Relaxed point defects in Ti6Al2O (Fm-3m)

Each is one defect in a periodic cell, named by the atoms that it adds and removes. Nearby atoms may have rearranged, and its site needn't be the most stable one. Unless it was free, the lattice is the bulk crystal's, which may come from another functional.

One Ti vacancy (Al12O6Ti35, net moment 4 μB), relaxed in r2SCAN:
53
Lattice="8.1421 -4.071 4.071 8.1421 4.071 -4.071 -4.071 4.071 8.1421" pbc="T T T"
Al 6.105 2.041 -2.041
Al 10.171 2.014 -2.014
Ti 8.204 4.079 -2.02
Ti 6.064 0.008 -0.008
O 8.156 0.004 -0.004
Ti 10.246 -0.005 0.005
Ti 14.139 -0.005 0.005
O 16.249 0.008 -0.008
Ti 4.004 1.943 0.001
Ti 12.189 1.962 0
Ti 8.149 2.121 -0.008
O 4.089 4.04 0.009
Ti 6.194 4.053 -0.038
Ti 4.018 0.002 1.944
Al 6.106 -2.039 2.039
Al 10.164 -2.016 2.016
Ti 12.187 -0.002 1.97
Al 6.1 2.029 2.03
Al 10.178 2.038 2.041
Ti 8.131 4.073 1.976
Al 6.099 6.074 2.003
Ti 8.145 -0.003 2.115
Al 2.028 2.068 2.068
Ti 4.062 4.079 2.119
O 4.09 -0.009 4.045
Ti 8.193 -2.001 4.077
Ti 1.971 0.004 4.09
Ti 6.201 -0.019 4.071
Ti 10.115 0.022 4.082
Ti -0.009 1.952 4.064
Ti 8.145 1.971 4.076
Ti 4.06 2.095 4.069
Ti 12.215 2.101 4.076
O 0.018 4.062 4.102
Ti 2.123 4.109 4.089
Ti 6.042 4.052 4.067
O 8.161 4.097 4.08
Ti 10.272 4.071 4.09
Ti 4.133 6.091 4.063
Ti 8.144 -0.005 6.041
Ti 4.078 4.079 6.021
Al 6.114 -2.048 6.097
Al 2.029 2.041 6.113
Al 6.107 2.03 6.104
Al 10.186 2.045 6.119
Ti 4.074 -0.005 6.171
Ti -0.067 4.07 6.199
Ti 8.118 4.071 6.18
Ti 6.044 -0.011 8.12
Ti 4.074 1.956 8.146
Ti -0.053 2.127 8.14
Ti 8.116 2.101 8.144
Ti 4.122 -0.006 10.143

One interstitial He atom (Al16HeO8Ti48), relaxed in r2SCAN with the lattice free:
73
Lattice="-8.1545 8.1538 0 8.1545 0.0001 8.1538 -16.3001 16.3163 -16.3163" pbc="T T T"
Al -18.34 18.361 -14.294
Ti -16.284 18.298 -12.27
Ti -18.402 20.417 -12.27
Ti -12.234 14.204 -12.249
Ti -14.343 16.312 -12.249
Ti -12.218 12.232 -10.285
Ti -16.314 16.329 -10.285
Al -18.235 18.465 -10.318
Al -14.265 14.282 -10.212
Al -14.259 18.361 -10.214
Ti -16.284 20.417 -10.152
Al -18.34 22.441 -10.214
Ti -12.222 16.324 -10.143
Ti -10.115 12.232 -8.182
O -12.229 12.276 -8.171
Ti -8.151 14.204 -8.166
Ti -12.226 14.363 -8.175
O -16.271 16.318 -8.171
Ti -14.184 16.321 -8.175
Ti -10.257 16.325 -8.178
Ti -12.222 18.29 -8.178
Ti -16.314 18.432 -8.182
Ti -14.343 20.395 -8.166
Ti -8.162 12.231 -6.208
Ti -12.226 16.321 -6.216
Al -14.266 14.281 -6.134
Al -10.188 14.282 -6.135
Al -6.124 14.268 -6.121
Ti -8.151 16.313 -6.057
Al -14.265 18.359 -6.135
Ti -12.234 20.395 -6.057
Ti -6.194 8.161 -4.089
Ti -8.167 10.131 -4.079
Ti -10.262 12.226 -4.079
O -8.149 12.244 -4.097
Ti -6.038 12.231 -4.084
Ti -12.232 14.198 -4.089
Ti -8.162 14.354 -4.084
O -12.229 16.318 -4.129
Ti -10.115 16.329 -4.085
Ti -12.218 18.432 -4.085
Ti -4.081 4.087 -2.13
Ti -4.187 8.052 -2.076
Ti -8.151 8.157 -2.13
Al -10.195 10.197 -2.051
Al -2.046 6.136 -2.046
Al -6.103 10.193 -2.046
Ti -8.167 12.226 -1.984
He -3.248 8.991 -0.844
Ti -1.962 4.087 -0.011
Ti -4.11 6.162 0.018
Ti -6.077 8.128 0.018
Ti -8.151 10.276 -0.011
Ti -6.194 12.236 -0.014
Ti -8.157 14.199 -0.014
Ti -2.016 8.053 0.094
Ti -4.187 10.223 0.094
Ti -0.005 4.08 1.947
Al 2.024 2.047 2.039
Al -2.037 6.108 2.039
Ti -4.11 8.128 1.984
Al -2.046 10.193 2.011
Ti -0.003 8.161 2.102
Ti -4.078 12.235 2.102
O 0.013 4.097 4.05
Ti 2.116 4.08 4.067
Ti -0.005 6.2 4.067
O -4.079 8.16 4.07
Ti -1.962 8.158 4.06
Ti -4.081 10.277 4.059
Al 2.024 6.108 6.099
O 4.076 4.077 8.141
O -0.008 8.159 8.141

N in place of one O atom (Al26NO12Ti78, charge -1), relaxed in r2SCAN:
117
Lattice="12.2131 0 -4.071 4.071 -12.2131 0 0 4.071 -12.2131" pbc="T T T"
Ti 12.211 -8.139 -14.323
Al 14.25 -6.109 -14.252
Ti 12.215 0 -14.323
Al 10.182 2.037 -14.251
Al 10.179 -6.108 -14.248
Ti 12.213 -4.073 -14.171
Al 10.176 -2.033 -14.248
Ti 8.142 -0.003 -14.172
Ti 6.172 -8.141 -12.212
Ti 10.096 -8.143 -12.214
O 12.213 -8.142 -12.212
Ti 14.328 -8.142 -12.21
Ti 8.14 -6.187 -12.213
Ti 4.076 -6.041 -12.213
Ti 12.217 -6.024 -12.213
Ti 6.026 -4.069 -12.213
O 8.142 -4.071 -12.213
Ti 10.259 -4.07 -12.214
Ti 14.167 -4.071 -12.213
Ti 4.067 -2.119 -12.213
Ti 12.21 -2.117 -12.212
Ti 8.146 -1.954 -12.213
Ti 1.956 -0.004 -12.213
O 4.072 -0.001 -12.213
Ti 6.188 -0.002 -12.213
Ti 10.095 -0.001 -12.212
O 12.213 0 -12.212
Ti 8.138 1.953 -12.213
Ti 4.078 2.115 -12.213
Ti 12.217 2.116 -12.21
Ti 8.146 -8.14 -10.253
Ti 4.071 -4.066 -10.252
Ti 12.214 -4.068 -10.255
Ti 8.143 0.003 -10.254
Al 6.105 -6.112 -10.18
Al 10.175 -6.105 -10.178
Al 14.25 -6.107 -10.179
Al 2.037 -2.037 -10.177
Al 6.105 -2.036 -10.177
Al 10.179 -2.037 -10.176
Al 2.032 2.039 -10.181
Al 6.107 2.034 -10.177
Al 10.176 2.036 -10.178
Ti 4.07 -8.146 -10.117
Ti 12.212 -8.145 -10.1
Ti 8.141 -4.075 -10.1
Ti 4.069 -0.004 -10.101
Ti 12.213 -0.004 -10.1
Ti 12.218 -10.096 -8.142
Ti 6.027 -8.143 -8.139
O 8.142 -8.142 -8.142
Ti 10.259 -8.142 -8.142
Ti 14.168 -8.143 -8.143
Ti 4.066 -6.187 -8.14
Ti 12.21 -6.188 -8.143
Ti 8.148 -6.025 -8.143
O 4.072 -4.071 -8.141
Ti 6.189 -4.072 -8.142
Ti 10.096 -4.07 -8.142
O 12.213 -4.071 -8.143
Ti 8.137 -2.118 -8.142
Ti 4.075 -1.955 -8.141
Ti 12.219 -1.956 -8.144
Ti 2.117 0 -8.141
Ti 6.026 -0.001 -8.142
O 8.142 0 -8.142
Ti 10.258 0 -8.145
Ti 4.067 1.953 -8.142
Ti 4.072 -8.139 -6.184
Ti 12.216 -8.139 -6.184
Ti 8.144 -4.068 -6.184
Ti 4.073 0.002 -6.184
Ti 12.215 0.004 -6.168
Al 6.108 -10.179 -6.107
Al 10.178 -10.176 -6.107
Al 14.253 -10.182 -6.103
Al 6.106 -6.105 -6.108
Al 10.18 -6.107 -6.107
Al 14.247 -6.106 -6.107
Al 2.035 -2.035 -6.106
Al 6.109 -2.038 -6.106
Al 10.18 -2.031 -6.104
Ti 8.142 -8.145 -6.03
Ti 4.071 -4.074 -6.03
Ti 12.213 -4.077 -6.032
Ti 8.139 -0.003 -6.031
Ti 4.068 -10.258 -4.074
Ti 12.207 -10.257 -4.071
Ti 8.147 -10.096 -4.071
O 4.072 -8.142 -4.072
Ti 6.189 -8.142 -4.072
Ti 10.097 -8.141 -4.071
O 12.212 -8.141 -4.071
Ti 14.329 -8.139 -4.071
Ti 8.139 -6.189 -4.071
Ti 4.075 -6.025 -4.072
Ti 12.218 -6.024 -4.071
Ti 2.118 -4.072 -4.071
Ti 6.026 -4.072 -4.071
O 8.143 -4.072 -4.071
Ti 10.259 -4.073 -4.072
Ti 4.068 -2.118 -4.071
Ti 12.209 -2.101 -4.071
Ti 8.144 -1.955 -4.071
Ti 1.957 -0.001 -4.074
O 4.072 -0.001 -4.072
Ti 6.189 0.001 -4.07
Ti 10.113 -0.001 -4.072
Ti 8.143 -8.14 -2.112
Ti 4.071 -4.069 -2.113
Al 6.103 -10.179 -2.034
Ti 4.07 -8.143 -1.961
Al 6.108 -6.11 -2.036
Al 2.034 -2.034 -2.032
Al 6.106 -2.035 -2.036
Ti 4.074 -0.004 -1.961
N 0 0 0

One interstitial H atom (Al26HO13Ti78, charge +1), relaxed in r2SCAN:
118
Lattice="12.2131 0 -4.071 4.071 -12.2131 0 0 4.071 -12.2131" pbc="T T T"
Ti 12.214 -8.141 -14.324
Ti 12.213 0.003 -14.326
Al 10.179 -6.109 -14.248
Al 14.245 -6.108 -14.246
Ti 12.211 -4.076 -14.169
Al 10.176 -2.033 -14.249
Ti 8.142 -0.001 -14.173
Al 10.179 2.033 -14.248
Ti 6.19 -8.142 -12.212
Ti 10.097 -8.143 -12.212
O 12.213 -8.143 -12.213
Ti 14.33 -8.143 -12.212
Ti 8.14 -6.19 -12.212
Ti 4.075 -6.049 -12.213
Ti 12.217 -6.025 -12.212
H 4.071 -4.071 -12.213
Ti 6.049 -4.07 -12.212
O 8.146 -4.071 -12.213
Ti 10.26 -4.071 -12.213
Ti 14.165 -4.071 -12.212
Ti 4.067 -2.093 -12.213
Ti 12.208 -2.118 -12.213
Ti 8.146 -1.951 -12.213
Ti 1.952 -0.001 -12.213
O 4.072 0.004 -12.213
Ti 6.191 0.001 -12.213
Ti 10.098 0 -12.214
O 12.214 -0.001 -12.214
Ti 8.139 1.954 -12.213
Ti 4.076 2.117 -12.213
Ti 12.217 2.116 -12.213
Ti 8.144 -8.139 -10.254
Ti 12.214 -4.068 -10.254
Ti 8.144 0.005 -10.253
Al 6.11 -6.111 -10.175
Al 10.178 -6.105 -10.178
Al 14.25 -6.107 -10.177
Ti 4.072 -4.067 -10.234
Al 2.034 -2.035 -10.176
Al 6.108 -2.031 -10.176
Al 10.18 -2.037 -10.177
Al 2.034 2.037 -10.178
Al 6.108 2.036 -10.177
Al 10.177 2.036 -10.179
Ti 4.07 -8.146 -10.098
Ti 12.213 -8.146 -10.101
Ti 8.141 -4.074 -10.098
Ti 4.07 -0.002 -10.099
Ti 12.213 -0.003 -10.102
Ti 12.216 -10.096 -8.143
Ti 6.025 -8.144 -8.141
O 8.142 -8.142 -8.142
Ti 10.258 -8.141 -8.143
Ti 14.165 -8.142 -8.142
Ti 4.067 -6.191 -8.141
Ti 12.209 -6.188 -8.143
Ti 8.146 -6.025 -8.141
O 4.071 -4.072 -8.14
Ti 6.19 -4.071 -8.142
Ti 10.097 -4.072 -8.141
O 12.214 -4.071 -8.142
Ti 8.139 -2.118 -8.141
Ti 4.075 -1.952 -8.143
Ti 12.217 -1.955 -8.142
Ti 2.117 0.001 -8.142
Ti 6.026 0 -8.142
O 8.142 0 -8.142
Ti 10.259 0 -8.142
Ti 4.067 1.954 -8.142
Ti 4.071 -8.14 -6.183
Ti 12.214 -8.14 -6.186
Ti 8.143 -4.068 -6.183
Ti 4.071 0.002 -6.182
Ti 12.215 0.002 -6.186
Al 6.108 -10.179 -6.107
Al 10.175 -10.176 -6.107
Al 14.247 -10.182 -6.108
Al 6.106 -6.105 -6.107
Al 10.178 -6.108 -6.106
Al 14.245 -6.103 -6.109
Al 2.034 -2.035 -6.106
Al 6.107 -2.036 -6.105
Al 10.176 -2.035 -6.108
Ti 8.142 -8.145 -6.03
Ti 4.071 -4.073 -6.03
Ti 12.211 -4.074 -6.029
Ti 8.141 -0.005 -6.031
Ti 4.068 -10.261 -4.07
Ti 12.209 -10.262 -4.071
Ti 8.147 -10.096 -4.072
O 4.071 -8.141 -4.073
Ti 6.19 -8.142 -4.071
Ti 10.095 -8.143 -4.071
O 12.209 -8.142 -4.071
Ti 14.306 -8.144 -4.072
Ti 8.138 -6.188 -4.072
Ti 4.075 -6.022 -4.072
Ti 12.216 -6.023 -4.072
Ti 2.117 -4.07 -4.072
Ti 6.026 -4.07 -4.072
O 8.142 -4.07 -4.071
Ti 10.258 -4.07 -4.071
Ti 4.067 -2.117 -4.071
Ti 12.208 -2.117 -4.071
Ti 8.146 -1.954 -4.071
Ti 1.954 -0.002 -4.071
O 4.071 0 -4.071
Ti 6.187 0 -4.071
Ti 10.094 -0.002 -4.071
O 12.213 -0.004 -4.071
Ti 8.144 -8.138 -2.115
Ti 4.072 -4.067 -2.115
Al 6.108 -10.178 -2.038
Ti 4.07 -8.146 -1.98
Al 6.11 -6.106 -2.038
Al 2.037 -2.037 -2.035
Al 6.106 -2.033 -2.036
Ti 4.071 -0.004 -1.958
